Relaxed point defects in CdCuAgGeS4 (I-4)

Each is one defect in a periodic cell, named by the atoms that it adds and removes. Nearby atoms may have rearranged, and its site needn't be the most stable one. Unless it was free, the lattice is the bulk crystal's, which may come from another functional.

Ge in place of one Ag atom (Ag5Cd6Cu6Ge7S24, charge +2, atomic moments summing to 0.8 μB), relaxed in r2SCAN:
48
Lattice="2.8456 -8.5368 -5.2621 2.8456 8.5368 -5.2621 8.5368 -2.8456 5.2621" pbc="T T T"
Ag 5.696 -2.854 -7.874
Ge 8.577 -0.059 -7.836
S 4.241 -4.531 -6.591
S 7.133 -1.188 -6.568
S 4.278 1.244 -6.602
Cu 5.689 0.042 -5.271
Cu 5.676 5.666 -5.269
Cu 5.676 -5.695 -5.242
Cd 8.542 -2.857 -5.249
Cd 8.548 2.788 -5.208
S 4.501 -1.432 -3.958
S 4.551 -7.195 -3.941
S 6.875 -4.264 -3.928
S 12.575 -4.248 -3.925
S 10.213 -1.424 -3.943
S 6.869 1.435 -3.896
S 4.513 4.241 -3.922
Ge 2.859 -5.701 -2.742
Ge 5.691 -2.843 -2.689
Ge 11.381 -2.837 -2.675
Ag 8.574 -5.682 -2.622
Ag 2.853 0.021 -2.634
Ag 8.523 -0.047 -2.61
Ge 5.684 2.843 -2.612
Ge 11.351 2.87 -2.584
S 9.985 -9.733 -1.359
S 4.256 -4.082 -1.357
S 7.118 -7.358 -1.326
S 9.995 -3.969 -1.326
S 1.418 -1.661 -1.336
S 7.033 -1.693 -1.324
S 4.284 1.67 -1.315
S 9.957 1.664 -1.328
S 7.094 4.038 -1.333
Cd 11.413 -5.654 -0.079
Cu 8.586 -8.541 -0.008
Cu 8.498 -2.836 -0.004
Cd 5.692 0.022 0.009
Cu 8.528 2.865 -0.004
Cd 11.359 5.664 -0.043
Cd 11.349 0.04 0.051
S 9.711 -7.05 1.316
S 7.361 -4.297 1.327
S 4.022 -1.414 1.317
S 9.711 -1.414 1.316
S 7.367 1.409 1.321
Ag 5.678 -2.859 2.605
Ge 8.54 -0.002 2.609

Ge in place of one Cu atom (Ag6Cd6Cu5Ge7S24, charge +3), loosely relaxed in r2SCAN:
48
Lattice="2.8456 -8.5368 -5.2621 2.8456 8.5368 -5.2621 8.5368 -2.8456 5.2621" pbc="T T T"
Ag 5.681 -2.891 -7.903
S 4.245 -4.522 -6.599
S 4.28 1.189 -6.572
S 7.113 -1.209 -6.542
Cu 5.653 -5.706 -5.26
Ge 5.686 -0.003 -5.265
Cd 8.65 -2.96 -5.155
S 12.603 -4.3 -3.97
S 4.481 -1.403 -3.964
S 6.883 1.418 -3.967
S 4.455 -7.112 -3.928
S 6.861 -4.266 -3.943
S 10.288 -1.464 -3.921
S 4.532 4.257 -3.946
Ge 5.712 -8.427 -2.668
Ge 11.371 -2.98 -2.685
Ag 8.544 -5.722 -2.627
Ag 2.874 -5.623 -2.616
Ge 5.802 -2.851 -2.594
Ag 2.776 0.009 -2.601
Ag 8.604 -0.031 -2.642
Ge 5.577 2.857 -2.566
S 9.966 1.662 -1.38
S 7.108 3.97 -1.383
S 9.984 -9.724 -1.35
S 7.095 -7.373 -1.285
S 9.951 -4.003 -1.321
S 4.289 -3.926 -1.347
S 1.398 -1.68 -1.346
S 7.109 -1.594 -1.326
S 4.25 1.621 -1.293
Cd 11.28 -5.772 -0.121
Cd 5.763 -5.59 -0.116
Cu 8.58 -8.547 -0.003
Cu 2.835 -2.804 0.009
Cu 8.507 -2.807 0.004
Cu 8.541 2.819 -0.015
Cd 5.672 -0.015 0.09
Cd 11.295 0.107 0.093
S 9.724 -7.112 1.342
S 7.359 -4.272 1.317
S 9.716 -1.4 1.318
S 7.36 1.403 1.33
S 3.962 -1.404 1.4
Ge 8.534 -5.688 2.602
Ag 5.699 -2.837 2.637
Ge 8.527 -0.009 2.62
Cd 8.539 -2.846 5.196

Ge in place of one Cu atom (Ag6Cd6Cu5Ge7S24, charge +1), relaxed in r2SCAN:
48
Lattice="2.8456 -8.5368 -5.2621 2.8456 8.5368 -5.2621 8.5368 -2.8456 5.2621" pbc="T T T"
Ag 5.613 -2.9 -7.949
S 7.269 -1.334 -6.783
S 4.099 1.364 -6.734
S 4.23 -4.524 -6.596
Cu 5.66 -5.71 -5.276
Ge 5.662 -0.03 -5.269
Cu 11.368 -0.022 -5.281
Cd 8.514 -2.901 -5.194
S 4.52 -7.17 -3.954
S 10.143 -1.434 -3.98
S 4.536 4.257 -3.95
S 6.827 -4.282 -3.926
S 12.552 -4.201 -3.932
S 4.312 -1.628 -3.766
S 7.003 1.573 -3.798
Ge 5.781 -8.546 -2.729
Ag 2.922 -5.645 -2.685
Ge 11.307 -2.834 -2.688
Ag 8.552 -5.694 -2.639
Ge 5.68 -2.938 -2.558
Ag 8.582 -0.032 -2.574
Ag 2.8 0.056 -2.566
Ge 5.684 2.926 -2.573
S 7.109 -7.379 -1.357
S 9.983 -9.721 -1.329
S 9.966 -4 -1.333
S 1.412 -1.686 -1.295
S 7.086 -1.692 -1.345
S 4.305 1.691 -1.324
S 9.961 1.708 -1.321
S 7.101 4.072 -1.292
S 4.307 -4.102 -1.247
Cd 11.28 -5.769 -0.072
Cd 5.82 -5.68 0.002
Cu 2.882 -2.842 0.007
Cu 8.537 -2.82 0.007
Cd 5.751 0.035 -0.048
Cu 8.537 2.88 0.019
Cd 11.309 0.089 0.067
S 9.678 -7.124 1.335
S 4.116 -1.391 1.251
S 9.716 -1.393 1.335
S 7.375 1.413 1.322
S 7.405 -4.268 1.356
Ge 8.554 -5.692 2.647
Ag 5.7 -2.847 2.633
Ge 8.517 -0.007 2.625
Cd 8.537 -2.851 5.233

Ge in place of one Cu atom (Ag6Cd6Cu5Ge7S24, charge +2, atomic moments summing to 0.7 μB), relaxed in r2SCAN:
48
Lattice="2.8456 -8.5368 -5.2621 2.8456 8.5368 -5.2621 8.5368 -2.8456 5.2621" pbc="T T T"
Ag 5.659 -2.896 -7.92
S 7.202 -1.275 -6.659
S 4.179 1.283 -6.674
S 4.239 -4.523 -6.597
Cu 5.656 -5.711 -5.267
Ge 5.67 -0.011 -5.267
Cd 8.581 -2.937 -5.176
S 10.22 -1.451 -3.961
S 4.488 -7.144 -3.938
S 6.843 -4.276 -3.932
S 12.578 -4.255 -3.947
S 4.398 -1.525 -3.855
S 6.942 1.508 -3.873
S 4.53 4.254 -3.948
Ge 5.744 -8.487 -2.686
Ag 2.902 -5.618 -2.658
Ge 11.339 -2.906 -2.687
Ag 8.549 -5.709 -2.63
Ge 5.736 -2.897 -2.575
Ag 2.783 0.03 -2.583
Ag 8.594 -0.035 -2.621
Ge 5.632 2.891 -2.568
S 9.963 1.682 -1.359
S 9.989 -9.727 -1.346
S 7.106 -7.378 -1.314
S 4.291 -4.007 -1.287
S 9.957 -3.999 -1.326
S 1.397 -1.681 -1.324
S 7.094 -1.641 -1.337
S 4.279 1.655 -1.308
S 7.11 4.014 -1.332
Cd 11.288 -5.762 -0.098
Cd 5.782 -5.64 -0.054
Cu 8.568 -8.554 -0.013
Cu 2.843 -2.811 0.014
Cu 8.518 -2.808 0.005
Cd 5.708 0.009 0.026
Cu 8.548 2.839 0.008
Cd 11.305 0.092 0.065
S 9.705 -7.111 1.334
S 7.377 -4.269 1.33
S 4.036 -1.396 1.331
S 9.719 -1.396 1.325
S 7.366 1.405 1.328
Ge 8.54 -5.686 2.617
Ag 5.699 -2.847 2.635
Ge 8.527 -0.007 2.621
Cd 8.535 -2.848 5.22

Ge in place of one Cd atom (Ag6Cd5Cu6Ge7S24, charge +2), relaxed in r2SCAN:
48
Lattice="2.8456 -8.5368 -5.2621 2.8456 8.5368 -5.2621 8.5368 -2.8456 5.2621" pbc="T T T"
Ag 5.693 -2.827 -7.924
Ge 8.545 -0.11 -7.875
S 4.27 -4.483 -6.598
S 7.117 -1.201 -6.562
S 4.291 1.204 -6.615
Cu 5.627 -5.721 -5.262
Cu 11.371 -0.012 -5.273
Cd 8.484 2.865 -5.277
Cd 8.474 -2.919 -5.222
Cu 5.684 0.011 -5.24
Cd 2.89 2.838 -5.247
S 4.403 -7.285 -4.071
S 12.695 -4.122 -4.074
S 10.173 -1.445 -3.971
S 6.79 -4.302 -3.899
S 4.489 -1.429 -3.928
S 6.866 1.455 -3.922
S 4.521 4.254 -3.923
Ag 2.879 -5.698 -2.7
Ge 11.289 2.841 -2.656
Ag 8.538 -5.688 -2.637
Ge 5.643 -2.851 -2.627
Ge 11.397 -2.748 -2.649
Ag 2.871 -0.009 -2.582
Ag 8.5 -0.019 -2.63
Ge 5.695 2.851 -2.616
Ag 8.565 5.688 -2.569
S 7.062 -7.362 -1.369
S 10.037 -4.022 -1.41
S 4.203 -4.008 -1.346
S 7.079 -1.704 -1.337
S 9.981 1.63 -1.327
S 4.305 1.67 -1.303
S 7.087 4.026 -1.294
S 10.125 -9.82 -1.189
S 1.271 -1.538 -1.221
Cu 8.559 -2.883 -0.052
Cd 11.385 -5.662 -0.009
Cu 2.808 -2.77 0.004
Ge 0.007 -0.01 -0.003
Cd 5.747 0.019 -0.028
Cu 8.586 2.852 0.013
S 9.699 -7.046 1.325
S 7.342 -4.269 1.297
S 4.084 -1.414 1.33
S 9.747 -1.446 1.308
S 7.411 1.389 1.366
Ge 8.646 -0.012 2.605

Ge in place of one Cd atom (Ag6Cd5Cu6Ge7S24, charge +1, atomic moments summing to 0.8 μB), relaxed in r2SCAN:
48
Lattice="2.8456 -8.5368 -5.2621 2.8456 8.5368 -5.2621 8.5368 -2.8456 5.2621" pbc="T T T"
Ag 5.707 -2.828 -7.909
Ge 8.546 -0.057 -7.886
S 4.247 -4.487 -6.609
S 7.132 -1.183 -6.571
S 4.255 1.186 -6.601
Cu 5.638 -5.712 -5.275
Cd 2.848 -2.832 -5.266
Cu 11.355 0.009 -5.266
Cd 2.861 2.834 -5.251
Cd 8.51 2.857 -5.26
Cd 8.505 -2.886 -5.247
Cu 5.677 0.005 -5.249
S 4.482 -7.221 -4.003
S 12.61 -4.202 -3.968
S 10.185 -1.456 -3.952
S 6.821 -4.274 -3.93
S 4.496 -1.439 -3.928
S 6.865 1.448 -3.928
S 4.517 4.244 -3.934
Ag 2.877 -5.726 -2.673
Ag 8.539 -5.685 -2.642
Ge 5.664 -2.854 -2.634
Ge 11.378 -2.811 -2.631
Ag 2.846 -0.003 -2.596
Ag 8.517 -0.015 -2.63
Ge 5.696 2.85 -2.627
Ge 11.361 2.825 -2.645
S 7.07 -7.347 -1.353
S 9.996 -4.025 -1.353
S 10.014 -9.698 -1.287
S 4.25 -4.028 -1.339
S 7.076 -1.689 -1.332
S 1.373 -1.649 -1.288
S 9.992 1.643 -1.334
S 4.299 1.671 -1.324
S 7.096 4.029 -1.319
Cu 8.537 -2.863 -0.018
Cu 2.845 -2.808 0.013
Cd 5.715 0.011 -0.016
Cu 8.587 2.868 -0.001
S 9.722 -7.09 1.325
S 7.365 -4.299 1.32
S 4.073 -1.408 1.341
S 9.715 -1.415 1.322
S 7.384 1.419 1.318
Ge 8.569 0.016 2.602
Ag 5.743 -2.848 2.677
Ge 8.53 -2.858 5.232

Cd in place of one Cu atom (Ag12Cd13Cu11Ge12S48, charge +1), relaxed in r2SCAN:
96
Lattice="-8.5368 -8.5368 -5.2621 -8.5368 8.5368 5.2621 -5.6912 5.6912 -10.5242" pbc="T T T"
S -12.546 -1.458 -14.476
Ag -14.158 0.069 -13.23
S -12.668 -4.179 -11.985
S -18.49 1.672 -11.884
S -12.766 1.671 -11.846
Cd -11.296 0.061 -10.575
Cd -14.228 -2.844 -10.523
Cu -14.231 2.837 -10.532
Cu -8.526 2.853 -10.538
Cd -11.406 5.636 -10.521
S -9.706 -4.308 -9.196
S -15.391 1.393 -9.195
S -9.687 1.423 -9.175
S -18.708 4.286 -9.245
S -13.06 4.264 -9.18
S -7.355 4.313 -9.206
S -15.413 7.073 -9.183
S -9.755 7.083 -9.234
S -12.889 -1.29 -9.061
Ag -5.753 2.765 -7.974
Ge -19.858 5.694 -7.956
Ge -8.531 -0.015 -7.893
Ag -17.071 2.847 -7.894
Ag -11.38 2.843 -7.883
Ge -14.231 5.676 -7.888
Ge -8.587 5.689 -7.948
Ag -17.066 8.535 -7.891
Ag -11.4 8.533 -7.902
Ag -11.299 -2.912 -7.806
Ge -14.23 0.054 -7.831
S -7.249 7.031 -6.714
S -9.937 -6.867 -6.592
S -15.609 -1.179 -6.578
S -9.923 -1.167 -6.564
S -7.133 1.158 -6.581
S -15.63 4.501 -6.587
S -9.929 4.528 -6.59
S -18.516 6.848 -6.592
S -12.835 6.864 -6.6
S -15.625 10.199 -6.589
S -12.833 1.214 -6.543
Cd -8.528 -2.852 -5.257
Cu -5.698 -0.034 -5.251
Cd -8.615 2.769 -5.314
Cu -17.074 5.675 -5.262
Cu -11.398 5.682 -5.273
Cd -14.235 8.522 -5.275
Cu -11.388 11.38 -5.287
Cu -11.394 -0.009 -5.248
Cd -14.242 2.874 -5.217
Cd -8.615 8.611 -5.197
S -10.216 -4.248 -3.963
S -12.551 9.92 -3.962
S -12.565 -1.452 -3.93
S -6.877 -1.459 -3.919
S -15.895 1.439 -3.924
S -10.222 1.427 -3.906
S -4.53 1.43 -3.932
S -12.551 4.254 -3.919
S -15.898 7.128 -3.938
S -10.225 7.13 -3.937
S -7.029 4.129 -3.806
Ge -11.376 -2.851 -2.645
Ge -5.678 -2.846 -2.634
Ag -14.223 -0.005 -2.624
Ag -8.537 -0.009 -2.624
Ag -2.835 -0.004 -2.622
Ge -17.06 2.838 -2.62
Ge -5.688 2.783 -2.579
Ge -11.388 2.85 -2.616
Ag -14.223 5.696 -2.631
Ge -11.397 8.534 -2.627
Ag -8.616 5.749 -2.546
S -9.978 -1.686 -1.34
S -4.287 -1.669 -1.333
S -7.099 1.634 -1.295
S -12.785 1.666 -1.328
S -15.672 4.033 -1.332
S -9.994 4.009 -1.297
S -4.319 4.022 -1.325
S -12.782 7.352 -1.323
S -9.962 9.695 -1.348
Cd -17.069 0.004 -0.029
Cd -11.353 0.009 -0.04
Cu -8.546 2.821 0.02
Cu -2.861 2.837 -0.014
Cu -14.223 2.862 -0.012
Cd -11.388 5.69 0.013
Cd -5.698 5.685 0.036
Cu -8.533 8.528 0.01
Cd -11.32 11.301 0.055
S -13.046 4.284 1.336
S -7.374 4.288 1.327
S -9.719 7.087 1.329
Ge -8.544 5.69 2.631
S -7.146 6.871 3.926

Ag in place of one Cd atom (Ag13Cd11Cu12Ge12S48, charge -1), relaxed in r2SCAN:
96
Lattice="-8.5368 -8.5368 -5.2621 -8.5368 8.5368 5.2621 -5.6912 5.6912 -10.5242" pbc="T T T"
S -12.56 -1.452 -14.472
Ag -14.215 -0.042 -13.175
S -12.77 -4.018 -11.859
S -12.784 1.666 -11.861
S -18.465 1.662 -11.848
Cd -11.385 -5.673 -10.522
Cd -11.382 -0.006 -10.541
Cu -14.238 2.835 -10.533
Cu -8.532 2.87 -10.511
Cd -17.102 5.683 -10.516
Cd -11.368 5.696 -10.517
S -9.714 -4.282 -9.203
S -13.057 -1.394 -9.201
S -15.418 1.395 -9.192
S -9.72 1.393 -9.201
S -18.758 4.287 -9.199
S -13.054 4.293 -9.204
S -7.356 4.31 -9.208
S -15.416 7.08 -9.2
S -9.717 7.095 -9.193
Ag -11.383 -2.845 -7.9
Ge -14.231 0.001 -7.892
Ge -8.543 0.001 -7.892
Ag -11.38 2.846 -7.891
Ag -17.092 2.855 -7.896
Ag -5.712 2.886 -7.913
Ge -19.934 5.724 -7.918
Ge -14.23 5.691 -7.895
Ge -8.529 5.662 -7.919
Ag -17.073 8.543 -7.88
Ag -11.382 8.536 -7.896
S -9.931 -6.872 -6.574
S -15.628 -1.176 -6.588
S -9.935 -1.185 -6.585
S -12.838 1.183 -6.585
S -7.142 1.183 -6.599
S -15.623 4.51 -6.592
S -9.947 4.514 -6.585
S -18.514 6.869 -6.59
S -12.845 6.874 -6.585
S -7.156 6.863 -6.596
S -15.631 10.213 -6.594
Ag -8.534 -8.526 -5.257
Cu -11.382 -5.688 -5.283
Cd -8.538 -2.866 -5.26
Cu -11.391 -0.01 -5.259
Cu -5.695 0.005 -5.266
Cd -8.541 2.853 -5.276
Cu -17.071 5.69 -5.267
Cu -11.397 5.685 -5.261
Cu -5.694 5.691 -5.28
Cd -8.538 8.521 -5.273
Cd -14.243 8.557 -5.263
Cu -11.407 11.368 -5.284
Cd -14.247 2.841 -5.243
S -10.209 -4.252 -3.929
S -12.57 -1.446 -3.92
S -6.874 -1.449 -3.937
S -10.205 1.449 -3.938
S -15.91 1.459 -3.923
S -4.514 1.451 -3.932
S -12.571 4.24 -3.928
S -6.874 4.247 -3.94
S -15.895 7.143 -3.932
S -10.216 7.14 -3.933
S -12.568 9.937 -3.924
Ge -11.383 -2.851 -2.631
Ge -5.687 -2.837 -2.625
Ag -14.271 -0.011 -2.599
Ag -8.538 0 -2.63
Ag -2.812 0.02 -2.612
Ge -17.116 2.834 -2.603
Ge -11.388 2.841 -2.627
Ge -5.693 2.851 -2.634
Ag -14.24 5.687 -2.617
Ag -8.541 5.696 -2.631
Ge -11.39 8.541 -2.626
S -9.994 -1.661 -1.326
S -4.29 -1.659 -1.331
S -12.788 1.67 -1.329
S -7.085 1.662 -1.332
S -15.682 4.02 -1.327
S -9.991 4.025 -1.33
S -4.311 4.039 -1.328
S -12.78 7.353 -1.322
S -9.992 9.715 -1.32
Cu -14.226 2.843 0.017
Cu -8.544 2.836 -0.006
Cd -11.369 5.701 0.022
Cd -5.707 5.69 0.021
Cu -8.538 8.539 0.01
S -13.047 4.306 1.33
S -7.367 4.279 1.324
S -9.704 7.084 1.338
Ge -8.503 5.705 2.657
S -7.155 6.873 3.951

One Cu vacancy (Ag12Cd12Cu11Ge12S48, charge -1), relaxed in r2SCAN:
95
Lattice="-8.5368 -8.5368 -5.2621 -8.5368 8.5368 5.2621 -5.6912 5.6912 -10.5242" pbc="T T T"
S -12.552 -1.453 -14.454
Ag -14.271 -0.086 -13.088
S -12.786 1.643 -11.855
S -12.789 -3.919 -11.807
S -18.462 1.656 -11.838
Cd -17.02 -0.035 -10.556
Cd -11.424 -0.062 -10.479
Cu -14.237 2.826 -10.53
Cu -8.544 2.85 -10.506
Cd -17.071 5.687 -10.521
Cd -11.389 5.681 -10.519
Cd -5.7 5.692 -10.488
S -9.755 -4.294 -9.177
S -13.154 -1.391 -9.235
S -15.425 1.413 -9.172
S -9.73 1.379 -9.206
S -18.733 4.287 -9.207
S -13.065 4.287 -9.193
S -7.38 4.304 -9.182
S -15.409 7.092 -9.189
S -9.737 7.092 -9.205
Ag -11.479 -2.79 -7.942
Ge -14.209 0.005 -7.901
Ge -8.543 0.009 -7.884
Ag -17.083 2.848 -7.874
Ag -11.378 2.843 -7.891
Ge -19.923 5.665 -7.88
Ge -14.231 5.692 -7.883
Ge -8.542 5.727 -7.87
Ag -17.079 8.548 -7.887
Ag -11.386 8.544 -7.888
Ag -5.657 2.936 -7.821
S -9.934 -6.879 -6.584
S -15.628 -1.164 -6.595
S -9.945 -1.189 -6.6
S -12.833 1.193 -6.575
S -7.153 1.2 -6.597
S -15.629 4.52 -6.573
S -9.951 4.513 -6.598
S -18.515 6.876 -6.603
S -12.837 6.877 -6.577
S -15.628 10.213 -6.584
S -7.144 6.781 -6.538
Cd -8.559 -2.852 -5.259
Cu -17.08 0.012 -5.28
Cu -11.383 -0.005 -5.263
Cu -5.706 0.004 -5.276
Cd -14.229 2.851 -5.253
Cd -2.927 2.892 -5.294
Cu -11.393 11.367 -5.258
Cd -8.504 2.909 -5.225
Cu -17.101 5.678 -5.245
Cu -11.363 5.718 -5.246
Cd -14.236 8.545 -5.244
S -10.196 1.463 -3.95
S -6.779 4.242 -3.979
S -10.202 -4.261 -3.918
S -12.566 -1.457 -3.935
S -6.875 -1.459 -3.945
S -4.517 1.431 -3.919
S -15.908 1.457 -3.933
S -12.558 4.256 -3.93
S -15.908 7.141 -3.93
S -10.182 7.157 -3.911
S -12.582 9.945 -3.909
Ag -8.454 5.641 -2.692
Ge -11.388 -2.857 -2.63
Ge -5.707 -2.861 -2.628
Ag -14.233 0.006 -2.636
Ag -8.539 -0.002 -2.642
Ag -2.853 -0.006 -2.626
Ge -5.723 2.844 -2.645
Ge -17.096 2.852 -2.632
Ge -11.37 2.854 -2.638
Ag -14.238 5.695 -2.624
Ge -11.376 8.548 -2.626
S -9.989 -1.669 -1.336
S -4.307 -1.68 -1.328
S -7.098 1.649 -1.32
S -12.765 1.667 -1.337
S -15.689 4.022 -1.327
S -9.976 4.038 -1.34
S -4.31 4.014 -1.332
S -12.779 7.361 -1.329
S -10.016 9.74 -1.304
Cu -14.234 2.827 -0.011
Cu -8.541 2.848 -0.001
Cu -2.852 2.847 -0.008
Cd -11.384 5.693 -0.004
Cd -5.699 5.695 -0.032
S -13.058 4.292 1.315
S -7.361 4.302 1.329
S -9.715 7.095 1.324
Ge -8.538 5.7 2.634
S -7.144 6.876 3.941

Cu in place of one Cd atom (Ag12Cd11Cu13Ge12S48, charge -1), relaxed in r2SCAN:
96
Lattice="-8.5368 -8.5368 -5.2621 -8.5368 8.5368 5.2621 -5.6912 5.6912 -10.5242" pbc="T T T"
S -12.669 -1.587 -14.581
Ag -14.166 -0.051 -13.235
S -12.787 -4.041 -11.862
S -12.788 1.653 -11.873
S -18.496 1.704 -11.837
Cd -11.384 -5.684 -10.526
Cu -14.224 -2.833 -10.544
Cd -11.364 0.009 -10.533
Cu -14.235 2.835 -10.542
Cu -8.478 2.893 -10.484
Cd -17.096 5.691 -10.518
S -7.247 4.44 -9.33
S -9.716 -4.331 -9.167
S -13.038 -1.392 -9.197
S -15.412 1.39 -9.201
S -9.693 1.414 -9.198
S -18.742 4.283 -9.189
S -13.049 4.291 -9.21
S -15.404 7.084 -9.2
S -9.708 7.107 -9.198
Ag -5.759 2.909 -7.965
Ge -8.474 5.688 -7.954
Ag -11.369 -2.848 -7.891
Ge -14.225 -0.001 -7.894
Ge -8.529 0.008 -7.889
Ag -17.074 2.844 -7.892
Ag -11.372 2.851 -7.891
Ge -19.975 5.702 -7.943
Ge -14.225 5.686 -7.898
Ag -17.08 8.529 -7.882
Ag -11.371 8.542 -7.891
S -15.618 -1.182 -6.585
S -9.926 -1.172 -6.58
S -12.832 1.184 -6.589
S -7.122 1.195 -6.603
S -15.62 4.51 -6.588
S -9.896 4.521 -6.624
S -18.551 6.855 -6.608
S -12.837 6.873 -6.595
S -7.135 6.895 -6.602
S -15.636 10.2 -6.597
S -9.788 -6.98 -6.461
Cu -8.531 -8.524 -5.254
Cu -11.314 -5.732 -5.3
Cd -8.531 -2.86 -5.253
Cu -5.675 0.023 -5.258
Cd -8.531 2.859 -5.271
Cu -17.104 5.665 -5.263
Cu -11.366 5.69 -5.291
Cd -14.237 8.548 -5.262
Cd -8.553 8.541 -5.292
Cu -11.455 11.439 -5.278
Cu -11.388 -0.003 -5.249
Cd -14.238 2.841 -5.238
S -10.208 -4.244 -3.928
S -12.578 -1.431 -3.908
S -6.86 -1.444 -3.937
S -15.879 1.435 -3.916
S -4.49 1.442 -3.902
S -10.195 1.455 -3.933
S -12.541 4.247 -3.943
S -6.854 4.25 -3.932
S -15.912 7.135 -3.943
S -10.204 7.144 -3.939
S -12.571 9.939 -3.929
Ge -11.39 -2.845 -2.63
Ge -5.684 -2.846 -2.624
Ag -8.522 0.007 -2.625
Ge -17.084 2.789 -2.576
Ge -11.382 2.844 -2.619
Ge -5.673 2.855 -2.622
Ag -14.225 5.692 -2.637
Ag -8.539 5.693 -2.63
Ge -11.385 8.544 -2.632
Ag -14.284 -0.061 -2.535
Ag -2.788 0.052 -2.539
S -9.992 -1.657 -1.33
S -4.284 -1.676 -1.32
S -12.791 1.676 -1.322
S -7.08 1.684 -1.315
S -15.669 4.032 -1.336
S -9.985 4.029 -1.317
S -4.27 4.017 -1.311
S -12.776 7.355 -1.325
S -9.981 9.708 -1.321
Cd -5.667 0.005 0.001
Cu -14.296 2.797 0.03
Cu -8.521 2.871 0.028
Cd -11.391 5.682 0.032
Cd -5.683 5.684 0.012
Cu -8.536 8.527 0.021
S -13.078 4.27 1.328
S -9.736 7.09 1.345
S -7.354 4.331 1.367
Ge -8.524 5.75 2.694
S -7.29 6.986 4.073
